Relaxed structures: KHCl2

In KHCl2, a fraction x of the K atoms was replaced by Rb. Every composition used one cell of 8 atoms with 2 of these sites, and the atoms and the lattice relaxed.

KHCl2 (I4/mcm), relaxed in r2SCAN-L (VASP):
{"group": "I4/mcm", "cell": {"a": 6.86, "c": 7.748}, "sites": [["Cl", "8h", 0.1597, 0.3403, 0], ["H", "4d", 0, 0.5, 0], ["K", "4a", 0, 0, 0.25]]}

KHCl2 (I4/mcm), relaxed in r2SCAN+D4 (our DFT code):
{"group": "I4/mcm", "cell": {"a": 6.892, "c": 7.75}, "sites": [["Cl", "8h", 0.1595, 0.3405, 0], ["H", "4d", 0, 0.5, 0], ["K", "4a", 0, 0, 0.25]]}

KHCl2 (I4/mcm), relaxed in LDA (CP2K):
{"group": "I4/mcm", "cell": {"a": 6.681, "c": 7.588}, "sites": [["Cl", "8h", 0.1642, 0.3358, 0], ["H", "4d", 0, 0.5, 0], ["K", "4a", 0, 0, 0.25]]}

RbKH2Cl4 (I422), relaxed in PBEsol (VASP):
{"group": "I422", "cell": {"a": 6.944, "c": 8.117}, "sites": [["Cl", "8j", 0.1586, 0.3414, 0.75], ["H", "4d", 0, 0.5, 0.25], ["K", "2a", 0, 0, 0], ["Rb", "2b", 0, 0, 0.5]]}

RbKH2Cl4 (I422), relaxed in r2SCAN-L (VASP):
{"group": "I422", "cell": {"a": 6.954, "c": 8.002}, "sites": [["Cl", "8j", 0.1575, 0.3425, 0.75], ["H", "4d", 0, 0.5, 0.25], ["K", "2a", 0, 0, 0], ["Rb", "2b", 0, 0, 0.5]]}

RbKH2Cl4 (I422), relaxed in r2SCAN+D4 (our DFT code):
{"group": "I422", "cell": {"a": 6.994, "c": 8.018}, "sites": [["Cl", "8j", 0.1572, 0.3428, 0.75], ["H", "4d", 0, 0.5, 0.25], ["K", "2a", 0, 0, 0], ["Rb", "2b", 0, 0, 0.5]]}

RbKH2Cl4 (I422), relaxed in LDA (CP2K):
{"group": "I422", "cell": {"a": 6.769, "c": 7.884}, "sites": [["Cl", "8j", 0.1621, 0.3379, 0.75], ["H", "4d", 0, 0.5, 0.25], ["K", "2a", 0, 0, 0], ["Rb", "2b", 0, 0, 0.5]]}

RbHCl2 (I4/mcm), relaxed in PBEsol (VASP):
{"group": "I4/mcm", "cell": {"a": 7.023, "c": 8.317}, "sites": [["Cl", "8h", 0.1569, 0.3431, 0], ["H", "4d", 0, 0.5, 0], ["Rb", "4a", 0, 0, 0.25]]}

RbHCl2 (I4/mcm), relaxed in r2SCAN-L (VASP):
{"group": "I4/mcm", "cell": {"a": 7.033, "c": 8.21}, "sites": [["Cl", "8h", 0.1558, 0.3442, 0], ["H", "4d", 0, 0.5, 0], ["Rb", "4a", 0, 0, 0.25]]}

RbHCl2 (I4/mcm), relaxed in r2SCAN+D4 (our DFT code):
{"group": "I4/mcm", "cell": {"a": 7.079, "c": 8.238}, "sites": [["Cl", "8h", 0.1554, 0.3446, 0], ["H", "4d", 0, 0.5, 0], ["Rb", "4a", 0, 0, 0.25]]}

RbHCl2 (I4/mcm), relaxed in LDA (CP2K):
{"group": "I4/mcm", "cell": {"a": 6.842, "c": 8.117}, "sites": [["Cl", "8h", 0.1605, 0.3395, 0], ["H", "4d", 0, 0.5, 0], ["Rb", "4a", 0, 0, 0.25]]}
